Relaxed surfaces of Y3MnCo8 (R-3m)

Miller indices refer to the conventional cell with roughly a = 5.0 Å, c = 24.6 Å. A slab's termination, or an adsorbate's site, needn't be the most stable one. Unless it was free, the lattice is the bulk crystal's, which may come from another functional.

A (0001) slab with H added as an adsorbate (64 Co, 1 H, 8 Mn and 24 Y atoms, net moment 118.2 μB), relaxed in r2SCAN with the first 50 atoms held:
97
Lattice="5.0626 8.7687 0 -5.0626 8.7687 0 0 0 31.3839" pbc="T T F"
Mn 0 8.709 6.521
Mn 0 17.478 6.521
Y 0 5.667 6.992
Y -2.531 10.413 6.981
Y 2.531 10.413 6.981
Y 0 14.436 6.992
Co 0 1.501 8.466
Co -1.184 3.607 8.543
Co 1.184 3.607 8.543
Co -2.531 5.93 8.508
Co 2.531 5.93 8.508
Co -3.759 8.001 8.455
Co -1.304 8.001 8.455
Co 1.304 8.001 8.455
Co 3.759 8.001 8.455
Co 0 10.27 8.466
Co -1.184 12.376 8.543
Co 1.184 12.376 8.543
Co 0 0.039 10.333
Co -2.531 4.403 10.301
Co 2.531 4.403 10.301
Y 0 5.866 10.341
Co 0 8.808 10.333
Y 0 14.635 10.341
Y -2.531 10.236 10.374
Y 2.531 10.236 10.374
Co -2.531 7.31 10.505
Co 2.531 7.31 10.505
Co 0 2.917 10.564
Co 0 11.685 10.564
Co 0 1.439 12.348
Co -1.298 3.687 12.34
Co 1.298 3.687 12.34
Co -2.531 5.783 12.32
Co 2.531 5.783 12.32
Co -3.828 8.054 12.323
Co -1.235 8.054 12.323
Co 1.235 8.054 12.323
Co 3.828 8.054 12.323
Co 0 10.208 12.348
Co -1.298 12.456 12.34
Co 1.298 12.456 12.34
Y 0 5.842 13.766
Y -2.531 10.237 13.796
Y 2.531 10.237 13.796
Y 0 14.611 13.766
Mn -2.531 7.311 14.422
Mn 2.531 7.311 14.422
Mn 0 2.92 14.462
Mn 0 11.688 14.462
Y -2.536 4.395 15.117
Y 2.527 4.389 15.124
Y 0.006 8.766 15.092
Y 0.002 17.531 15.094
Co -1.235 6.54 16.544
Co -2.535 8.769 16.514
Co 2.536 8.76 16.522
Co -1.295 10.94 16.533
Co 3.748 10.939 16.526
Co -1.226 15.302 16.541
Co -0.009 4.43 16.563
Co 1.233 6.537 16.556
Co -3.788 10.937 16.584
Co 1.279 10.945 16.581
Co -0.001 13.205 16.567
Co 1.233 15.306 16.561
Co -2.515 7.331 18.346
Co 2.569 7.297 18.332
Co -0.144 2.912 18.405
Co -0.131 11.698 18.408
Y -5.013 8.749 18.528
Y 0.069 8.757 18.514
Co -2.36 10.085 18.497
Co 2.7 10.106 18.502
Y 2.467 13.121 18.54
Y 2.449 4.317 18.559
Co -0.038 5.803 18.577
Co -0.052 14.568 18.607
Co -3.789 6.622 20.348
Co -1.441 6.58 20.35
Co 1.248 6.617 20.347
Co 1.131 2.183 20.443
Co -0.098 4.27 20.382
Co 3.624 6.587 20.364
Co 2.419 8.721 20.432
Co -1.333 10.974 20.446
Co 1.142 10.974 20.446
Co -0.116 13.05 20.39
Co -2.654 8.757 20.46
Co 3.722 10.974 20.464
Y -0.163 8.545 21.911
Y 2.411 13.299 21.903
Y -0.131 17.297 21.931
Y 2.368 4.496 21.968
Mn 2.392 10.242 22.396
Mn -2.668 10.327 22.442
H -2.649 11.691 23.547

A (0001) slab with H added as an adsorbate (64 Co, 1 H, 8 Mn and 24 Y atoms, net moment 118.2 μB), relaxed in r2SCAN with the first 50 atoms held:
97
Lattice="5.0626 8.7687 0 -5.0626 8.7687 0 0 0 31.3839" pbc="T T F"
Mn 0 8.709 6.521
Mn 0 17.478 6.521
Y 0 5.667 6.992
Y -2.531 10.413 6.981
Y 2.531 10.413 6.981
Y 0 14.436 6.992
Co 0 1.501 8.466
Co -1.184 3.607 8.543
Co 1.184 3.607 8.543
Co -2.531 5.93 8.508
Co 2.531 5.93 8.508
Co -3.759 8.001 8.455
Co -1.304 8.001 8.455
Co 1.304 8.001 8.455
Co 3.759 8.001 8.455
Co 0 10.27 8.466
Co -1.184 12.376 8.543
Co 1.184 12.376 8.543
Co 0 0.039 10.333
Co -2.531 4.403 10.301
Co 2.531 4.403 10.301
Y 0 5.866 10.341
Co 0 8.808 10.333
Y 0 14.635 10.341
Y -2.531 10.236 10.374
Y 2.531 10.236 10.374
Co -2.531 7.31 10.505
Co 2.531 7.31 10.505
Co 0 2.917 10.564
Co 0 11.685 10.564
Co 0 1.439 12.348
Co -1.298 3.687 12.34
Co 1.298 3.687 12.34
Co -2.531 5.783 12.32
Co 2.531 5.783 12.32
Co -3.828 8.054 12.323
Co -1.235 8.054 12.323
Co 1.235 8.054 12.323
Co 3.828 8.054 12.323
Co 0 10.208 12.348
Co -1.298 12.456 12.34
Co 1.298 12.456 12.34
Y 0 5.842 13.766
Y -2.531 10.237 13.796
Y 2.531 10.237 13.796
Y 0 14.611 13.766
Mn -2.531 7.311 14.422
Mn 2.531 7.311 14.422
Mn 0 2.92 14.462
Mn 0 11.688 14.462
Y -2.531 4.386 15.111
Y 2.531 4.394 15.121
Y -0.002 8.76 15.095
Y 0.002 17.529 15.095
Co -1.243 6.544 16.539
Co 1.231 6.539 16.548
Co -2.531 8.791 16.537
Co 2.531 8.784 16.523
Co -1.231 15.308 16.548
Co 1.243 15.313 16.539
Co 0.004 4.443 16.56
Co -3.757 10.946 16.563
Co -1.306 10.946 16.563
Co 1.294 10.941 16.563
Co 3.768 10.941 16.563
Co -0.004 13.212 16.56
Co -2.531 7.309 18.318
Co 2.531 7.335 18.322
Co 0.017 2.909 18.385
Co -0.017 11.678 18.385
Y -5.054 8.759 18.521
Y -0.008 8.759 18.521
Co 2.531 10.142 18.529
Y 2.531 13.079 18.529
Y 2.531 4.402 18.552
Co -0.029 5.824 18.573
Co -2.531 10.17 18.569
Co 0.029 14.592 18.573
Co 1.342 6.627 20.336
Co 3.721 6.627 20.336
Co -1.225 2.216 20.45
Co 1.228 2.243 20.431
Co 0.007 4.309 20.372
Co -3.72 6.603 20.364
Co -1.343 6.603 20.364
Co 2.531 8.723 20.434
Co -1.228 11.011 20.431
Co 1.225 10.985 20.45
Co -0.007 13.077 20.372
Co -2.531 8.766 20.46
H -2.531 7.231 21.508
Y -2.531 4.518 21.876
Y 2.531 4.608 21.897
Y -0.008 8.585 21.904
Y 0.008 17.354 21.904
Mn 2.531 10.267 22.376
Mn -2.531 10.351 22.384

A (0001) slab with H added as an adsorbate (64 Co, 1 H, 8 Mn and 24 Y atoms, net moment 118.5 μB), relaxed in r2SCAN with the first 50 atoms held:
97
Lattice="5.0626 8.7687 0 -5.0626 8.7687 0 0 0 31.3839" pbc="T T F"
Mn 0 8.709 6.521
Mn 0 17.478 6.521
Y 0 5.667 6.992
Y -2.531 10.413 6.981
Y 2.531 10.413 6.981
Y 0 14.436 6.992
Co 0 1.501 8.466
Co -1.184 3.607 8.543
Co 1.184 3.607 8.543
Co -2.531 5.93 8.508
Co 2.531 5.93 8.508
Co -3.759 8.001 8.455
Co -1.304 8.001 8.455
Co 1.304 8.001 8.455
Co 3.759 8.001 8.455
Co 0 10.27 8.466
Co -1.184 12.376 8.543
Co 1.184 12.376 8.543
Co 0 0.039 10.333
Co -2.531 4.403 10.301
Co 2.531 4.403 10.301
Y 0 5.866 10.341
Co 0 8.808 10.333
Y 0 14.635 10.341
Y -2.531 10.236 10.374
Y 2.531 10.236 10.374
Co -2.531 7.31 10.505
Co 2.531 7.31 10.505
Co 0 2.917 10.564
Co 0 11.685 10.564
Co 0 1.439 12.348
Co -1.298 3.687 12.34
Co 1.298 3.687 12.34
Co -2.531 5.783 12.32
Co 2.531 5.783 12.32
Co -3.828 8.054 12.323
Co -1.235 8.054 12.323
Co 1.235 8.054 12.323
Co 3.828 8.054 12.323
Co 0 10.208 12.348
Co -1.298 12.456 12.34
Co 1.298 12.456 12.34
Y 0 5.842 13.766
Y -2.531 10.237 13.796
Y 2.531 10.237 13.796
Y 0 14.611 13.766
Mn -2.531 7.311 14.422
Mn 2.531 7.311 14.422
Mn 0 2.92 14.462
Mn 0 11.688 14.462
Y -2.525 4.385 15.111
Y 2.525 4.385 15.111
Y 0 8.785 15.124
Y 0 17.532 15.114
Co -1.268 6.567 16.494
Co 1.268 6.567 16.494
Co 0 13.134 16.544
Co 0 4.347 16.569
Co -2.543 8.814 16.552
Co 2.543 8.814 16.552
Co -3.774 10.917 16.571
Co 3.774 10.917 16.571
Co -1.294 10.952 16.588
Co 1.294 10.952 16.588
Co -1.21 15.306 16.557
Co 1.21 15.306 16.557
Co 0 6.037 18.369
Co -2.482 7.272 18.359
Co 2.482 7.272 18.359
Co 0 11.699 18.42
Co 0 2.582 18.472
Y -2.419 4.335 18.532
Y 2.419 4.335 18.532
Y 0 17.375 18.546
Y 0 8.823 18.599
Co -2.543 10.183 18.573
Co 2.543 10.183 18.573
Co 0 14.474 18.567
Co -3.682 6.505 20.315
Co 3.682 6.505 20.315
Co -1.226 6.429 20.442
Co 1.226 6.429 20.442
Co 0 12.995 20.38
Co -1.239 2.151 20.469
Co 1.239 2.151 20.469
Co 0 4.3 20.477
Co -2.518 8.563 20.454
Co 2.518 8.563 20.454
Co -1.236 10.898 20.474
Co 1.236 10.898 20.474
H 0 5.796 21.575
Y -2.469 13.195 21.926
Y 2.469 13.195 21.926
Y 0 17.194 21.905
Y 0 8.475 21.966
Mn -2.537 10.146 22.392
Mn 2.537 10.146 22.392

A (0001) slab (64 Co, 8 Mn and 24 Y atoms, net moment 118.6 μB), relaxed in r2SCAN with the first 50 atoms held:
96
Lattice="5.0626 8.7687 0 -5.0626 8.7687 0 0 0 31.3839" pbc="T T F"
Mn 0 8.709 6.521
Mn 0 17.478 6.521
Y 0 5.667 6.992
Y -2.531 10.413 6.981
Y 2.531 10.413 6.981
Y 0 14.436 6.992
Co 0 1.501 8.466
Co -1.184 3.607 8.543
Co 1.184 3.607 8.543
Co -2.531 5.93 8.508
Co 2.531 5.93 8.508
Co -3.759 8.001 8.455
Co -1.304 8.001 8.455
Co 1.304 8.001 8.455
Co 3.759 8.001 8.455
Co 0 10.27 8.466
Co -1.184 12.376 8.543
Co 1.184 12.376 8.543
Co 0 0.039 10.333
Co -2.531 4.403 10.301
Co 2.531 4.403 10.301
Y 0 5.866 10.341
Co 0 8.808 10.333
Y 0 14.635 10.341
Y -2.531 10.236 10.374
Y 2.531 10.236 10.374
Co -2.531 7.31 10.505
Co 2.531 7.31 10.505
Co 0 2.917 10.564
Co 0 11.685 10.564
Co 0 1.439 12.348
Co -1.298 3.687 12.34
Co 1.298 3.687 12.34
Co -2.531 5.783 12.32
Co 2.531 5.783 12.32
Co -3.828 8.054 12.323
Co -1.235 8.054 12.323
Co 1.235 8.054 12.323
Co 3.828 8.054 12.323
Co 0 10.208 12.348
Co -1.298 12.456 12.34
Co 1.298 12.456 12.34
Y 0 5.842 13.766
Y -2.531 10.237 13.796
Y 2.531 10.237 13.796
Y 0 14.611 13.766
Mn -2.531 7.311 14.422
Mn 2.531 7.311 14.422
Mn 0 2.92 14.462
Mn 0 11.688 14.462
Y -2.524 4.387 15.113
Y 2.524 4.387 15.113
Y 0 8.786 15.119
Y 0 17.533 15.112
Co -1.266 6.565 16.496
Co 1.266 6.565 16.496
Co -2.539 8.813 16.547
Co 2.539 8.813 16.547
Co 0 13.125 16.546
Co 0 4.342 16.571
Co -3.773 10.918 16.569
Co -1.292 10.949 16.59
Co 1.292 10.949 16.59
Co 3.773 10.918 16.569
Co -1.204 15.297 16.555
Co 1.204 15.297 16.555
Co 0 6.043 18.38
Co -2.502 7.276 18.351
Co 2.502 7.276 18.351
Co 0 11.688 18.434
Co 0 2.547 18.471
Y -2.408 4.322 18.544
Y 2.408 4.322 18.544
Y 0 17.356 18.547
Y 0 8.813 18.597
Co -2.547 10.169 18.57
Co 2.547 10.169 18.57
Co 0 14.45 18.578
Co -3.674 6.48 20.319
Co 3.674 6.48 20.319
Co -1.219 6.387 20.401
Co 1.219 6.387 20.401
Co 0 12.98 20.393
Co 0 4.276 20.467
Co -2.52 8.541 20.45
Co 2.52 8.541 20.45
Co -3.826 10.891 20.467
Co -1.235 10.88 20.475
Co 1.235 10.88 20.475
Co 3.826 10.891 20.467
Y -2.531 4.418 21.944
Y 2.531 4.418 21.944
Y 0 17.175 21.91
Y 0 8.378 21.965
Mn -2.517 10.121 22.389
Mn 2.517 10.121 22.389

A (0001) slab with N added as an adsorbate (64 Co, 8 Mn, 1 N and 24 Y atoms, net moment 119.2 μB), relaxed in r2SCAN with the first 50 atoms held:
97
Lattice="5.0626 8.7687 0 -5.0626 8.7687 0 0 0 31.3839" pbc="T T F"
Mn 0 8.709 6.521
Mn 0 17.478 6.521
Y 0 5.667 6.992
Y -2.531 10.413 6.981
Y 2.531 10.413 6.981
Y 0 14.436 6.992
Co 0 1.501 8.466
Co -1.184 3.607 8.543
Co 1.184 3.607 8.543
Co -2.531 5.93 8.508
Co 2.531 5.93 8.508
Co -3.759 8.001 8.455
Co -1.304 8.001 8.455
Co 1.304 8.001 8.455
Co 3.759 8.001 8.455
Co 0 10.27 8.466
Co -1.184 12.376 8.543
Co 1.184 12.376 8.543
Co 0 0.039 10.333
Co -2.531 4.403 10.301
Co 2.531 4.403 10.301
Y 0 5.866 10.341
Co 0 8.808 10.333
Y 0 14.635 10.341
Y -2.531 10.236 10.374
Y 2.531 10.236 10.374
Co -2.531 7.31 10.505
Co 2.531 7.31 10.505
Co 0 2.917 10.564
Co 0 11.685 10.564
Co 0 1.439 12.348
Co -1.298 3.687 12.34
Co 1.298 3.687 12.34
Co -2.531 5.783 12.32
Co 2.531 5.783 12.32
Co -3.828 8.054 12.323
Co -1.235 8.054 12.323
Co 1.235 8.054 12.323
Co 3.828 8.054 12.323
Co 0 10.208 12.348
Co -1.298 12.456 12.34
Co 1.298 12.456 12.34
Y 0 5.842 13.766
Y -2.531 10.237 13.796
Y 2.531 10.237 13.796
Y 0 14.611 13.766
Mn -2.531 7.311 14.422
Mn 2.531 7.311 14.422
Mn 0 2.92 14.462
Mn 0 11.688 14.462
Y 2.531 4.385 15.12
Y -5.054 8.761 15.129
Y -0.009 8.761 15.129
Y 2.531 13.146 15.094
Co 0.004 4.35 16.523
Co -1.233 6.562 16.541
Co 1.262 6.597 16.52
Co 3.801 6.597 16.52
Co -0.004 13.119 16.523
Co 1.233 15.331 16.541
Co 1.262 2.196 16.583
Co -2.531 8.919 16.569
Co 2.531 8.88 16.578
Co 1.283 10.931 16.57
Co 3.78 10.931 16.57
Co -1.262 10.965 16.583
Co -2.531 7.389 18.304
Co 0.074 5.773 18.397
Co 2.531 7.333 18.35
Co -0.074 14.542 18.397
Co -0.037 2.888 18.481
Y -2.531 4.413 18.486
Co 0.037 11.657 18.481
Y 2.531 4.424 18.552
Y -0.001 8.725 18.645
Co -2.531 10.339 18.605
Co 2.531 10.348 18.608
Y 0.001 17.493 18.645
Co -1.272 6.508 20.247
Co 1.272 15.276 20.247
Co 0.032 4.458 20.326
Co -0.032 13.227 20.326
Co 1.275 6.581 20.444
Co 3.788 6.581 20.444
Co -1.223 2.149 20.498
Co 1.179 2.234 20.451
Co 2.531 8.609 20.505
Co -2.531 8.771 20.491
Co 1.223 10.918 20.498
Co -1.179 11.002 20.451
N -2.531 7.126 21.61
Y 2.531 4.642 21.948
Y -2.531 4.724 21.877
Y -4.743 8.278 22.04
Y -0.319 8.278 22.04
Mn 2.531 10.154 22.443
Mn -2.531 10.428 22.392

A (0001) slab (64 Co, 8 Mn and 24 Y atoms, net moment 118.3 μB), relaxed in r2SCAN with the first 50 atoms held:
96
Lattice="5.0626 8.7687 0 -5.0626 8.7687 0 0 0 31.3839" pbc="T T F"
Mn 0 8.709 6.521
Mn 0 17.478 6.521
Y 0 5.667 6.992
Y -2.531 10.413 6.981
Y 2.531 10.413 6.981
Y 0 14.436 6.992
Co 0 1.501 8.466
Co -1.184 3.607 8.543
Co 1.184 3.607 8.543
Co -2.531 5.93 8.508
Co 2.531 5.93 8.508
Co -3.759 8.001 8.455
Co -1.304 8.001 8.455
Co 1.304 8.001 8.455
Co 3.759 8.001 8.455
Co 0 10.27 8.466
Co -1.184 12.376 8.543
Co 1.184 12.376 8.543
Co 0 0.039 10.333
Co -2.531 4.403 10.301
Co 2.531 4.403 10.301
Y 0 5.866 10.341
Co 0 8.808 10.333
Y 0 14.635 10.341
Y -2.531 10.236 10.374
Y 2.531 10.236 10.374
Co -2.531 7.31 10.505
Co 2.531 7.31 10.505
Co 0 2.917 10.564
Co 0 11.685 10.564
Co 0 1.439 12.348
Co -1.298 3.687 12.34
Co 1.298 3.687 12.34
Co -2.531 5.783 12.32
Co 2.531 5.783 12.32
Co -3.828 8.054 12.323
Co -1.235 8.054 12.323
Co 1.235 8.054 12.323
Co 3.828 8.054 12.323
Co 0 10.208 12.348
Co -1.298 12.456 12.34
Co 1.298 12.456 12.34
Y 0 5.842 13.766
Y -2.531 10.237 13.796
Y 2.531 10.237 13.796
Y 0 14.611 13.766
Mn -2.531 7.311 14.422
Mn 2.531 7.311 14.422
Mn 0 2.92 14.462
Mn 0 11.688 14.462
Y 0.002 0.002 15.113
Y -2.531 4.388 15.116
Y 2.531 4.389 15.109
Y -0.002 8.771 15.113
Co -0.005 4.321 16.543
Co -1.24 6.555 16.53
Co 1.265 6.577 16.511
Co 3.798 6.577 16.511
Co 0.005 13.089 16.543
Co 1.24 15.324 16.53
Co -2.531 8.835 16.56
Co 2.531 8.857 16.568
Co -3.77 10.927 16.57
Co -1.293 10.927 16.57
Co 1.286 10.921 16.572
Co 3.777 10.921 16.572
Co -0.004 2.81 18.434
Co 0.063 5.782 18.362
Co -2.531 7.294 18.367
Co 2.531 7.306 18.388
Co 0.004 11.579 18.434
Co -0.063 14.551 18.362
Y -2.531 13.142 18.532
Y -2.531 4.392 18.571
Y -0.004 8.724 18.586
Co -2.531 10.227 18.577
Co 2.531 10.235 18.59
Y 0.004 17.493 18.586
Co -1.208 2.185 20.443
Co 1.21 2.21 20.432
Co -0.015 4.439 20.412
Co -1.289 6.51 20.438
Co 1.2 6.495 20.359
Co -2.531 8.595 20.44
Co 2.531 8.572 20.443
Co -1.21 10.979 20.432
Co 1.208 10.954 20.443
Co 0.015 13.207 20.412
Co -1.2 15.264 20.359
Co 1.289 15.279 20.438
Y 2.531 4.565 21.897
Y -2.531 4.48 21.955
Y -0.021 8.488 21.96
Y 0.021 17.256 21.96
Mn -2.531 10.246 22.354
Mn 2.531 10.179 22.355

A (0001) slab with N added as an adsorbate (64 Co, 8 Mn, 1 N and 24 Y atoms, net moment 118.3 μB), relaxed in r2SCAN with the first 50 atoms held:
97
Lattice="5.0626 8.7687 0 -5.0626 8.7687 0 0 0 31.3839" pbc="T T F"
Mn 0 8.709 6.521
Mn 0 17.478 6.521
Y 0 5.667 6.992
Y -2.531 10.413 6.981
Y 2.531 10.413 6.981
Y 0 14.436 6.992
Co 0 1.501 8.466
Co -1.184 3.607 8.543
Co 1.184 3.607 8.543
Co -2.531 5.93 8.508
Co 2.531 5.93 8.508
Co -3.759 8.001 8.455
Co -1.304 8.001 8.455
Co 1.304 8.001 8.455
Co 3.759 8.001 8.455
Co 0 10.27 8.466
Co -1.184 12.376 8.543
Co 1.184 12.376 8.543
Co 0 0.039 10.333
Co -2.531 4.403 10.301
Co 2.531 4.403 10.301
Y 0 5.866 10.341
Co 0 8.808 10.333
Y 0 14.635 10.341
Y -2.531 10.236 10.374
Y 2.531 10.236 10.374
Co -2.531 7.31 10.505
Co 2.531 7.31 10.505
Co 0 2.917 10.564
Co 0 11.685 10.564
Co 0 1.439 12.348
Co -1.298 3.687 12.34
Co 1.298 3.687 12.34
Co -2.531 5.783 12.32
Co 2.531 5.783 12.32
Co -3.828 8.054 12.323
Co -1.235 8.054 12.323
Co 1.235 8.054 12.323
Co 3.828 8.054 12.323
Co 0 10.208 12.348
Co -1.298 12.456 12.34
Co 1.298 12.456 12.34
Y 0 5.842 13.766
Y -2.531 10.237 13.796
Y 2.531 10.237 13.796
Y 0 14.611 13.766
Mn -2.531 7.311 14.422
Mn 2.531 7.311 14.422
Mn 0 2.92 14.462
Mn 0 11.688 14.462
Y -2.527 4.386 15.117
Y 2.527 4.386 15.117
Y 0 8.772 15.12
Y 0 17.53 15.114
Co -1.243 6.548 16.507
Co 1.243 6.548 16.507
Co -3.772 6.573 16.531
Co 3.772 6.573 16.531
Co 0 13.083 16.52
Co 0 4.35 16.583
Co -2.523 8.828 16.551
Co 2.523 8.828 16.551
Co -1.316 10.912 16.57
Co 1.316 10.912 16.57
Co -3.795 10.95 16.563
Co 3.795 10.95 16.563
Co 0 14.531 18.319
Co 0 6.042 18.413
Co -2.467 7.306 18.396
Co 2.467 7.306 18.396
Co 0 11.63 18.409
Co 0 2.621 18.48
Y -2.44 4.36 18.592
Y 2.44 4.36 18.592
Y 0 8.812 18.602
Co -2.6 10.21 18.553
Co 2.6 10.21 18.553
Y 0 17.398 18.568
Co 0 13.091 20.237
Co -1.282 15.294 20.283
Co 1.282 15.294 20.283
Co -1.229 6.404 20.419
Co 1.229 6.404 20.419
Co -2.504 8.587 20.445
Co 2.504 8.587 20.445
Co -1.234 2.166 20.455
Co 1.234 2.166 20.455
Co -1.22 10.883 20.45
Co 1.22 10.883 20.45
Co 0 4.307 20.577
N 0 14.535 21.619
Y 0 8.408 21.979
Y -2.091 13.339 21.972
Y 2.091 13.339 21.972
Y 0 16.948 21.992
Mn -2.559 10.152 22.386
Mn 2.559 10.152 22.386

A (0001) slab with N added as an adsorbate (64 Co, 8 Mn, 1 N and 24 Y atoms, net moment 118.5 μB), relaxed in r2SCAN with the first 50 atoms held:
97
Lattice="5.0626 8.7687 0 -5.0626 8.7687 0 0 0 31.3839" pbc="T T F"
Mn 0 8.709 6.521
Mn 0 17.478 6.521
Y 0 5.667 6.992
Y -2.531 10.413 6.981
Y 2.531 10.413 6.981
Y 0 14.436 6.992
Co 0 1.501 8.466
Co -1.184 3.607 8.543
Co 1.184 3.607 8.543
Co -2.531 5.93 8.508
Co 2.531 5.93 8.508
Co -3.759 8.001 8.455
Co -1.304 8.001 8.455
Co 1.304 8.001 8.455
Co 3.759 8.001 8.455
Co 0 10.27 8.466
Co -1.184 12.376 8.543
Co 1.184 12.376 8.543
Co 0 0.039 10.333
Co -2.531 4.403 10.301
Co 2.531 4.403 10.301
Y 0 5.866 10.341
Co 0 8.808 10.333
Y 0 14.635 10.341
Y -2.531 10.236 10.374
Y 2.531 10.236 10.374
Co -2.531 7.31 10.505
Co 2.531 7.31 10.505
Co 0 2.917 10.564
Co 0 11.685 10.564
Co 0 1.439 12.348
Co -1.298 3.687 12.34
Co 1.298 3.687 12.34
Co -2.531 5.783 12.32
Co 2.531 5.783 12.32
Co -3.828 8.054 12.323
Co -1.235 8.054 12.323
Co 1.235 8.054 12.323
Co 3.828 8.054 12.323
Co 0 10.208 12.348
Co -1.298 12.456 12.34
Co 1.298 12.456 12.34
Y 0 5.842 13.766
Y -2.531 10.237 13.796
Y 2.531 10.237 13.796
Y 0 14.611 13.766
Mn -2.531 7.311 14.422
Mn 2.531 7.311 14.422
Mn 0 2.92 14.462
Mn 0 11.688 14.462
Y -2.524 4.386 15.107
Y 2.524 4.386 15.107
Y 0 8.776 15.133
Y 0 17.527 15.114
Co -1.303 6.581 16.503
Co 1.303 6.581 16.503
Co -2.546 8.837 16.547
Co 2.546 8.837 16.547
Co 0 13.131 16.542
Co 0 4.33 16.586
Co -3.753 10.9 16.551
Co 3.753 10.9 16.551
Co -1.269 10.961 16.585
Co 1.269 10.961 16.585
Co -1.185 15.307 16.554
Co 1.185 15.307 16.554
Co 0 6.001 18.315
Co 0 2.657 18.428
Co -2.523 7.339 18.354
Co 2.523 7.339 18.354
Y -2.459 4.356 18.514
Y 2.459 4.356 18.514
Co 0 11.733 18.481
Y 0 8.817 18.634
Co -2.536 10.238 18.571
Co 2.536 10.238 18.571
Co 0 14.456 18.587
Y 0 17.405 18.582
Co 0 4.305 20.167
Co -3.682 6.518 20.303
Co -1.26 6.507 20.312
Co 1.26 6.507 20.312
Co 3.682 6.518 20.303
Co -2.566 8.611 20.49
Co 2.566 8.611 20.49
Co -3.855 10.836 20.458
Co 3.855 10.836 20.458
Co -1.212 10.915 20.484
Co 1.212 10.915 20.484
Co 0 13.054 20.456
N 0 5.718 21.615
Y -2.055 4.516 21.926
Y 2.055 4.516 21.926
Y 0 8.158 22.022
Y 0 17.154 21.959
Mn -2.478 10.176 22.412
Mn 2.478 10.176 22.412

A (0001) slab with H added as an adsorbate (64 Co, 1 H, 8 Mn and 24 Y atoms, net moment 117.8 μB), relaxed in r2SCAN with the first 50 atoms held:
97
Lattice="5.0626 8.7687 0 -5.0626 8.7687 0 0 0 31.3839" pbc="T T F"
Mn 0 8.709 6.521
Mn 0 17.478 6.521
Y 0 5.667 6.992
Y -2.531 10.413 6.981
Y 2.531 10.413 6.981
Y 0 14.436 6.992
Co 0 1.501 8.466
Co -1.184 3.607 8.543
Co 1.184 3.607 8.543
Co -2.531 5.93 8.508
Co 2.531 5.93 8.508
Co -3.759 8.001 8.455
Co -1.304 8.001 8.455
Co 1.304 8.001 8.455
Co 3.759 8.001 8.455
Co 0 10.27 8.466
Co -1.184 12.376 8.543
Co 1.184 12.376 8.543
Co 0 0.039 10.333
Co -2.531 4.403 10.301
Co 2.531 4.403 10.301
Y 0 5.866 10.341
Co 0 8.808 10.333
Y 0 14.635 10.341
Y -2.531 10.236 10.374
Y 2.531 10.236 10.374
Co -2.531 7.31 10.505
Co 2.531 7.31 10.505
Co 0 2.917 10.564
Co 0 11.685 10.564
Co 0 1.439 12.348
Co -1.298 3.687 12.34
Co 1.298 3.687 12.34
Co -2.531 5.783 12.32
Co 2.531 5.783 12.32
Co -3.828 8.054 12.323
Co -1.235 8.054 12.323
Co 1.235 8.054 12.323
Co 3.828 8.054 12.323
Co 0 10.208 12.348
Co -1.298 12.456 12.34
Co 1.298 12.456 12.34
Y 0 5.842 13.766
Y -2.531 10.237 13.796
Y 2.531 10.237 13.796
Y 0 14.611 13.766
Mn -2.531 7.311 14.422
Mn 2.531 7.311 14.422
Mn 0 2.92 14.462
Mn 0 11.688 14.462
Y -2.522 4.386 15.114
Y 2.522 4.388 15.111
Y -5.06 8.77 15.129
Y 0 8.783 15.118
Co -1.259 6.561 16.496
Co 1.266 6.566 16.506
Co -0.003 13.076 16.506
Co -1.248 15.313 16.545
Co 1.24 15.309 16.545
Co -0.002 4.334 16.578
Co -2.524 8.822 16.559
Co 2.527 8.828 16.559
Co -3.78 10.93 16.568
Co -1.296 10.929 16.584
Co 1.292 10.931 16.585
Co 3.786 10.931 16.564
Co -0.007 6.045 18.382
Co -2.488 7.276 18.371
Co 2.5 7.308 18.393
Co -0.028 14.382 18.399
Co 0.005 2.545 18.483
Y 2.422 4.348 18.547
Co -0.01 11.668 18.453
Y -2.433 4.346 18.568
Y 0 8.812 18.604
Co -2.566 10.185 18.571
Co 2.579 10.206 18.564
Y 0.004 17.319 18.606
Co 0.014 13.155 20.349
Co -1.217 6.372 20.405
Co 1.238 6.369 20.388
Co -1.292 15.214 20.431
Co 1.306 15.211 20.44
Co -0.004 4.259 20.468
Co -2.527 8.507 20.468
Co 2.542 8.544 20.51
Co 3.835 10.838 20.452
Co -3.828 10.855 20.472
Co -1.207 10.884 20.472
Co 1.206 10.872 20.454
Y 2.527 4.399 21.943
Y 0.027 8.353 21.962
Y 2.537 13.125 22.015
Y -0.009 17.139 22.001
Mn -2.5 10.103 22.387
Mn 2.513 10.195 22.414
H 2.518 11.515 23.565
